Relaxed surfaces of Y8N12C3 (P-31m)

Miller indices refer to the conventional cell with roughly a = 6.1 Å, c = 10.7 Å. A slab's termination, or an adsorbate's site, needn't be the most stable one. Unless it was free, the lattice is the bulk crystal's, which may come from another functional.

A (2-1-12) slab with C added as an adsorbate (10 C, 36 N and 24 Y atoms), relaxed in r2SCAN with the first 38 atoms held:
70
Lattice="10.5382 0 0 0 12.316 0 0 0 21.8021" pbc="T T F"
N 0 3.556 6.533
N 3.571 3.496 6.571
N 6.968 3.496 6.571
Y 5.269 1.652 6.765
Y 1.758 1.893 6.872
Y 8.781 1.893 6.872
C 3.546 4.68 6.892
C 6.992 4.68 6.892
C 0 4.687 6.985
N 0 9.181 7.03
N 0 0.368 7.104
N 3.374 0.471 7.152
N 7.164 0.471 7.152
N 3.513 5.863 7.249
N 7.025 5.863 7.249
Y 5.269 7.846 7.202
Y 1.826 10.816 7.173
Y 8.712 10.816 7.173
Y 1.684 7.631 7.416
Y 8.854 7.631 7.416
N 3.301 9.072 7.355
N 7.238 9.072 7.355
N 0 5.825 7.458
N 5.269 2.056 9.116
N 1.717 2.003 9.236
N 8.821 2.003 9.236
Y 0 0.178 9.371
Y 3.574 0.297 9.442
Y 6.964 0.297 9.442
N 5.269 7.565 9.382
N 1.89 11.181 9.525
N 8.648 11.181 9.525
C 1.711 3.152 9.651
C 5.269 3.152 9.651
C 8.827 3.152 9.651
Y 3.548 9.31 9.651
Y 6.99 9.31 9.651
N 5.269 11.055 9.92
Y 3.578 6.001 9.846
N 1.893 7.438 9.769
N 8.654 7.435 9.77
Y 6.969 6.006 9.868
Y 0.006 6.118 9.929
N 1.724 4.297 10.076
N 8.823 4.301 10.066
N 5.268 4.243 10.198
N 0.024 0.47 11.856
Y 1.638 10.942 11.876
Y 8.85 10.994 11.877
N 7.071 0.451 12.009
N 3.389 0.707 12.001
N 7.266 9.522 11.953
N 3.299 9.55 11.952
N 3.378 5.884 12.124
Y 1.843 7.779 12.122
Y 8.734 7.789 12.127
N 7.191 5.852 12.158
N 0.01 5.958 12.198
Y 5.308 10.655 12.153
C 0.028 1.618 12.306
N 0.009 9.445 12.254
C 7.028 1.633 12.371
Y 8.787 4.413 12.433
Y 1.787 4.433 12.458
Y 5.261 4.699 12.567
N 0.033 2.756 12.736
N 6.986 2.816 12.693
C 3.726 1.767 12.881
N 3.605 3.008 13.017
C 4.153 0.423 13.1

A (2-1-12) slab with C added as an adsorbate (10 C, 36 N and 24 Y atoms), relaxed in r2SCAN with the first 38 atoms held:
70
Lattice="10.5382 0 0 0 12.316 0 0 0 21.8021" pbc="T T F"
N 0 3.556 6.533
N 3.571 3.496 6.571
N 6.968 3.496 6.571
Y 5.269 1.652 6.765
Y 1.758 1.893 6.872
Y 8.781 1.893 6.872
C 3.546 4.68 6.892
C 6.992 4.68 6.892
C 0 4.687 6.985
N 0 9.181 7.03
N 0 0.368 7.104
N 3.374 0.471 7.152
N 7.164 0.471 7.152
N 3.513 5.863 7.249
N 7.025 5.863 7.249
Y 5.269 7.846 7.202
Y 1.826 10.816 7.173
Y 8.712 10.816 7.173
Y 1.684 7.631 7.416
Y 8.854 7.631 7.416
N 3.301 9.072 7.355
N 7.238 9.072 7.355
N 0 5.825 7.458
N 5.269 2.056 9.116
N 1.717 2.003 9.236
N 8.821 2.003 9.236
Y 0 0.178 9.371
Y 3.574 0.297 9.442
Y 6.964 0.297 9.442
N 5.269 7.565 9.382
N 1.89 11.181 9.525
N 8.648 11.181 9.525
C 1.711 3.152 9.651
C 5.269 3.152 9.651
C 8.827 3.152 9.651
Y 3.548 9.31 9.651
Y 6.99 9.31 9.651
N 5.269 11.055 9.92
Y 6.964 6 9.841
N 1.886 7.437 9.776
N 8.649 7.438 9.77
Y 3.572 6.003 9.865
Y 10.534 6.119 9.93
N 1.717 4.302 10.066
N 8.816 4.296 10.081
N 5.272 4.245 10.196
N 0.031 0.472 11.824
N 7.044 0.759 11.946
N 3.31 9.531 11.947
Y 8.9 10.945 11.949
Y 1.69 10.983 11.885
N 7.231 9.556 11.953
N 3.575 0.411 12.084
N 7.169 5.89 12.121
Y 1.815 7.783 12.132
Y 8.692 7.785 12.117
Y 5.218 10.697 12.115
N 3.346 5.85 12.153
N 10.532 5.951 12.206
C 0.002 1.617 12.279
N 0.021 9.438 12.281
C 3.576 1.608 12.41
Y 1.76 4.403 12.431
Y 8.765 4.446 12.468
Y 5.294 4.709 12.566
N 3.57 2.798 12.7
N 10.506 2.755 12.71
C 7.13 1.805 12.9
N 6.923 3.033 13.039
C 7.622 0.489 13.153

A (2-1-12) slab with C added as an adsorbate (10 C, 36 N and 24 Y atoms), relaxed in r2SCAN with the first 38 atoms held:
70
Lattice="10.5382 0 0 0 12.316 0 0 0 21.8021" pbc="T T F"
N 0 3.556 6.533
N 3.571 3.496 6.571
N 6.968 3.496 6.571
Y 5.269 1.652 6.765
Y 1.758 1.893 6.872
Y 8.781 1.893 6.872
C 3.546 4.68 6.892
C 6.992 4.68 6.892
C 0 4.687 6.985
N 0 9.181 7.03
N 0 0.368 7.104
N 3.374 0.471 7.152
N 7.164 0.471 7.152
N 3.513 5.863 7.249
N 7.025 5.863 7.249
Y 5.269 7.846 7.202
Y 1.826 10.816 7.173
Y 8.712 10.816 7.173
Y 1.684 7.631 7.416
Y 8.854 7.631 7.416
N 3.301 9.072 7.355
N 7.238 9.072 7.355
N 0 5.825 7.458
N 5.269 2.056 9.116
N 1.717 2.003 9.236
N 8.821 2.003 9.236
Y 0 0.178 9.371
Y 3.574 0.297 9.442
Y 6.964 0.297 9.442
N 5.269 7.565 9.382
N 1.89 11.181 9.525
N 8.648 11.181 9.525
C 1.711 3.152 9.651
C 5.269 3.152 9.651
C 8.827 3.152 9.651
Y 3.548 9.31 9.651
Y 6.99 9.31 9.651
N 5.269 11.055 9.92
N 1.895 7.435 9.771
N 8.645 7.441 9.77
Y 3.573 6.002 9.854
Y 6.961 6.005 9.86
Y 10.536 6.125 9.923
N 1.713 4.3 10.067
N 8.818 4.3 10.069
N 5.267 4.249 10.186
N 0.049 0.627 11.916
N 7.255 9.567 11.949
Y 1.685 10.932 11.922
Y 8.849 10.972 11.88
N 3.568 0.445 12.009
N 7.091 0.458 12.04
N 3.322 9.531 11.956
N 7.142 5.857 12.145
Y 1.839 7.77 12.126
Y 8.724 7.797 12.121
Y 5.258 10.787 12.1
N 3.357 5.842 12.152
N 10.532 5.981 12.179
N 10.527 9.423 12.241
C 3.567 1.627 12.371
C 7.02 1.641 12.398
Y 1.734 4.416 12.442
Y 8.775 4.438 12.448
Y 5.258 4.661 12.537
N 3.551 2.81 12.694
N 6.96 2.822 12.72
C 0.122 1.702 12.869
N 10.498 2.93 12.969
C 0.561 0.398 13.183

A (2-1-12) slab with C added as an adsorbate (10 C, 36 N and 24 Y atoms), relaxed in r2SCAN with the first 38 atoms held:
70
Lattice="10.5382 0 0 0 12.316 0 0 0 21.8021" pbc="T T F"
N 0 3.556 6.533
N 3.571 3.496 6.571
N 6.968 3.496 6.571
Y 5.269 1.652 6.765
Y 1.758 1.893 6.872
Y 8.781 1.893 6.872
C 3.546 4.68 6.892
C 6.992 4.68 6.892
C 0 4.687 6.985
N 0 9.181 7.03
N 0 0.368 7.104
N 3.374 0.471 7.152
N 7.164 0.471 7.152
N 3.513 5.863 7.249
N 7.025 5.863 7.249
Y 5.269 7.846 7.202
Y 1.826 10.816 7.173
Y 8.712 10.816 7.173
Y 1.684 7.631 7.416
Y 8.854 7.631 7.416
N 3.301 9.072 7.355
N 7.238 9.072 7.355
N 0 5.825 7.458
N 5.269 2.056 9.116
N 1.717 2.003 9.236
N 8.821 2.003 9.236
Y 0 0.178 9.371
Y 3.574 0.297 9.442
Y 6.964 0.297 9.442
N 5.269 7.565 9.382
N 1.89 11.181 9.525
N 8.648 11.181 9.525
C 1.711 3.152 9.651
C 5.269 3.152 9.651
C 8.827 3.152 9.651
Y 3.548 9.31 9.651
Y 6.99 9.31 9.651
N 5.269 11.055 9.92
Y 6.963 6.011 9.839
N 1.891 7.431 9.774
N 8.654 7.434 9.769
Y 3.575 6.005 9.854
Y 0.005 6.115 9.931
N 1.726 4.298 10.076
N 8.808 4.304 10.058
N 5.275 4.252 10.181
N 0.002 0.311 11.888
N 3.32 9.52 11.948
N 7.235 9.536 11.945
Y 1.69 10.957 11.881
Y 8.861 10.976 11.879
N 3.512 0.423 12.045
N 7.032 0.443 12.06
N 7.151 5.844 12.135
Y 1.824 7.804 12.129
Y 8.729 7.816 12.119
Y 5.271 10.762 12.102
N 3.39 5.838 12.159
N -0.001 5.942 12.213
N 10.491 2.747 12.301
N 0.004 9.387 12.251
C 3.565 1.616 12.362
C 7.024 1.623 12.424
Y 8.744 4.47 12.423
C 0.135 1.404 12.491
Y 1.778 4.461 12.475
Y 5.264 4.641 12.525
N 3.603 2.81 12.64
N 7.025 2.807 12.756
C 0.56 2.358 13.476

A (2-1-12) slab with C added as an adsorbate (10 C, 36 N and 24 Y atoms, net moment 2 μB), relaxed in r2SCAN with the first 38 atoms held:
70
Lattice="10.5382 0 0 0 12.316 0 0 0 21.8021" pbc="T T F"
N 0 3.556 6.533
N 3.571 3.496 6.571
N 6.968 3.496 6.571
Y 5.269 1.652 6.765
Y 1.758 1.893 6.872
Y 8.781 1.893 6.872
C 3.546 4.68 6.892
C 6.992 4.68 6.892
C 0 4.687 6.985
N 0 9.181 7.03
N 0 0.368 7.104
N 3.374 0.471 7.152
N 7.164 0.471 7.152
N 3.513 5.863 7.249
N 7.025 5.863 7.249
Y 5.269 7.846 7.202
Y 1.826 10.816 7.173
Y 8.712 10.816 7.173
Y 1.684 7.631 7.416
Y 8.854 7.631 7.416
N 3.301 9.072 7.355
N 7.238 9.072 7.355
N 0 5.825 7.458
N 5.269 2.056 9.116
N 1.717 2.003 9.236
N 8.821 2.003 9.236
Y 0 0.178 9.371
Y 3.574 0.297 9.442
Y 6.964 0.297 9.442
N 5.269 7.565 9.382
N 1.89 11.181 9.525
N 8.648 11.181 9.525
C 1.711 3.152 9.651
C 5.269 3.152 9.651
C 8.827 3.152 9.651
Y 3.548 9.31 9.651
Y 6.99 9.31 9.651
N 5.269 11.055 9.92
Y 6.921 5.964 9.8
N 8.572 7.425 9.796
N 1.871 7.486 9.834
Y 3.534 6.016 9.877
N 8.801 4.305 10.05
Y 10.48 6.178 10.008
N 1.706 4.301 10.069
N 5.216 4.244 10.193
N 10.533 0.504 11.782
N 7.177 9.542 11.93
N 3.361 9.591 11.949
Y 8.869 10.948 11.893
Y 1.925 11.231 11.926
N 3.658 0.54 12.036
N 7.123 0.355 12.069
N 7.062 5.732 12.143
Y 5.325 10.79 12.105
N 10.446 5.778 12.204
N 3.322 5.881 12.166
Y 1.908 7.843 12.173
C 10.52 1.614 12.314
Y 8.327 7.638 12.253
C 7.002 1.543 12.407
Y 8.739 4.319 12.411
Y 1.673 4.429 12.449
C 3.595 1.702 12.457
Y 5.192 4.633 12.552
N 6.885 2.722 12.702
N 10.513 2.719 12.828
N 3.523 2.856 12.844
N 0.4 9.919 12.763
C 10.158 8.937 12.898

A (2-1-12) slab (9 C, 36 N and 24 Y atoms), relaxed in r2SCAN with the first 38 atoms held:
69
Lattice="10.5382 0 0 0 12.316 0 0 0 21.8021" pbc="T T F"
N 0 3.556 6.533
N 3.571 3.496 6.571
N 6.968 3.496 6.571
Y 5.269 1.652 6.765
Y 1.758 1.893 6.872
Y 8.781 1.893 6.872
C 3.546 4.68 6.892
C 6.992 4.68 6.892
C 0 4.687 6.985
N 0 9.181 7.03
N 0 0.368 7.104
N 3.374 0.471 7.152
N 7.164 0.471 7.152
N 3.513 5.863 7.249
N 7.025 5.863 7.249
Y 5.269 7.846 7.202
Y 1.826 10.816 7.173
Y 8.712 10.816 7.173
Y 1.684 7.631 7.416
Y 8.854 7.631 7.416
N 3.301 9.072 7.355
N 7.238 9.072 7.355
N 0 5.825 7.458
N 5.269 2.056 9.116
N 1.717 2.003 9.236
N 8.821 2.003 9.236
Y 0 0.178 9.371
Y 3.574 0.297 9.442
Y 6.964 0.297 9.442
N 5.269 7.565 9.382
N 1.89 11.181 9.525
N 8.648 11.181 9.525
C 1.711 3.152 9.651
C 5.269 3.152 9.651
C 8.827 3.152 9.651
Y 3.548 9.31 9.651
Y 6.99 9.31 9.651
N 5.269 11.055 9.92
N 1.891 7.439 9.776
N 8.648 7.439 9.776
Y 3.574 6.007 9.858
Y 6.964 6.008 9.86
Y 0 6.126 9.931
N 1.717 4.301 10.066
N 8.82 4.301 10.067
N 5.269 4.249 10.185
N -0.001 0.481 11.842
N 3.299 9.55 11.948
N 7.237 9.549 11.947
Y 1.683 10.988 11.884
Y 8.853 10.99 11.885
N 3.511 0.441 12.051
N 7.024 0.443 12.051
N 3.374 5.834 12.15
Y 1.827 7.803 12.129
Y 8.716 7.807 12.129
Y 5.268 10.775 12.1
N 7.164 5.833 12.15
N 0.001 5.94 12.198
C 10.537 1.62 12.316
N 10.534 9.438 12.272
C 3.545 1.624 12.408
C 6.99 1.626 12.408
Y 1.759 4.412 12.429
Y 8.78 4.413 12.431
Y 5.269 4.652 12.536
N 3.57 2.808 12.729
N 6.966 2.809 12.73
N -0.001 2.75 12.769

A (2-1-12) slab (9 C, 36 N and 24 Y atoms), relaxed in HSE06+D4 with the first 38 atoms held:
69
Lattice="10.5382 0 0 0 12.316 0 0 0 21.8021" pbc="T T F"
N 0 3.556 6.533
N 3.571 3.496 6.571
N 6.968 3.496 6.571
Y 5.269 1.652 6.765
Y 1.758 1.893 6.872
Y 8.781 1.893 6.872
C 3.546 4.68 6.892
C 6.992 4.68 6.892
C 0 4.687 6.985
N 0 9.181 7.03
N 0 0.368 7.104
N 3.374 0.471 7.152
N 7.164 0.471 7.152
N 3.513 5.863 7.249
N 7.025 5.863 7.249
Y 5.269 7.846 7.202
Y 1.826 10.816 7.173
Y 8.712 10.816 7.173
Y 1.684 7.631 7.416
Y 8.854 7.631 7.416
N 3.301 9.072 7.355
N 7.238 9.072 7.355
N 0 5.825 7.458
N 5.269 2.056 9.116
N 1.717 2.003 9.236
N 8.821 2.003 9.236
Y 0 0.178 9.371
Y 3.574 0.297 9.442
Y 6.964 0.297 9.442
N 5.269 7.565 9.382
N 1.89 11.181 9.525
N 8.648 11.181 9.525
C 1.711 3.152 9.651
C 5.269 3.152 9.651
C 8.827 3.152 9.651
Y 3.548 9.31 9.651
Y 6.99 9.31 9.651
N 5.269 11.055 9.92
Y 3.575 6.014 9.842
Y 6.963 6.014 9.842
N 1.888 7.43 9.76
N 8.65 7.43 9.76
Y 0 6.124 9.911
N 1.717 4.302 10.048
N 8.821 4.302 10.048
N 5.269 4.254 10.163
N 0 0.466 11.826
N 3.295 9.547 11.924
N 7.243 9.547 11.924
Y 1.681 10.98 11.855
Y 8.857 10.98 11.855
N 3.508 0.444 12.019
N 7.031 0.444 12.019
N 3.375 5.827 12.116
N 7.163 5.827 12.116
Y 1.818 7.807 12.086
Y 8.72 7.807 12.086
Y 5.269 10.766 12.075
N 0 5.934 12.164
N 0 9.433 12.224
C 0 1.613 12.269
C 3.54 1.626 12.367
C 6.998 1.626 12.367
Y 1.759 4.421 12.391
Y 8.779 4.421 12.391
Y 5.269 4.657 12.493
N 0 2.75 12.688
N 3.564 2.808 12.676
N 6.974 2.808 12.676

A (2-1-12) slab with C added as an adsorbate (10 C, 36 N and 24 Y atoms, net moment 2 μB), relaxed in HSE06+D4 with the first 38 atoms held:
70
Lattice="10.5382 0 0 0 12.316 0 0 0 21.8021" pbc="T T F"
N 0 3.556 6.533
N 3.571 3.496 6.571
N 6.968 3.496 6.571
Y 5.269 1.652 6.765
Y 1.758 1.893 6.872
Y 8.781 1.893 6.872
C 3.546 4.68 6.892
C 6.992 4.68 6.892
C 0 4.687 6.985
N 0 9.181 7.03
N 0 0.368 7.104
N 3.374 0.471 7.152
N 7.164 0.471 7.152
N 3.513 5.863 7.249
N 7.025 5.863 7.249
Y 5.269 7.846 7.202
Y 1.826 10.816 7.173
Y 8.712 10.816 7.173
Y 1.684 7.631 7.416
Y 8.854 7.631 7.416
N 3.301 9.072 7.355
N 7.238 9.072 7.355
N 0 5.825 7.458
N 5.269 2.056 9.116
N 1.717 2.003 9.236
N 8.821 2.003 9.236
Y 0 0.178 9.371
Y 3.574 0.297 9.442
Y 6.964 0.297 9.442
N 5.269 7.565 9.382
N 1.89 11.181 9.525
N 8.648 11.181 9.525
C 1.711 3.152 9.651
C 5.269 3.152 9.651
C 8.827 3.152 9.651
Y 3.548 9.31 9.651
Y 6.99 9.31 9.651
N 5.269 11.055 9.92
Y 6.92 5.97 9.783
N 8.568 7.418 9.779
N 1.874 7.479 9.819
Y 3.536 6.021 9.857
N 1.709 4.302 10.049
N 8.802 4.305 10.032
Y 10.477 6.185 9.996
N 5.219 4.249 10.17
N 10.53 0.483 11.77
N 7.174 9.543 11.911
N 3.359 9.587 11.927
Y 8.867 10.937 11.859
Y 1.922 11.216 11.896
N 7.118 0.351 12.041
N 3.637 0.535 12.008
N 7.064 5.727 12.115
N 3.324 5.874 12.134
Y 1.915 7.841 12.134
Y 5.324 10.782 12.081
N 10.452 5.76 12.173
Y 8.315 7.642 12.216
C 10.52 1.603 12.273
C 7.009 1.538 12.37
C 3.59 1.699 12.413
Y 8.742 4.326 12.373
Y 1.676 4.432 12.406
Y 5.192 4.639 12.508
N 6.903 2.716 12.654
N 0.399 9.897 12.695
N 10.516 2.716 12.754
N 3.531 2.854 12.781
C 10.154 8.921 12.813
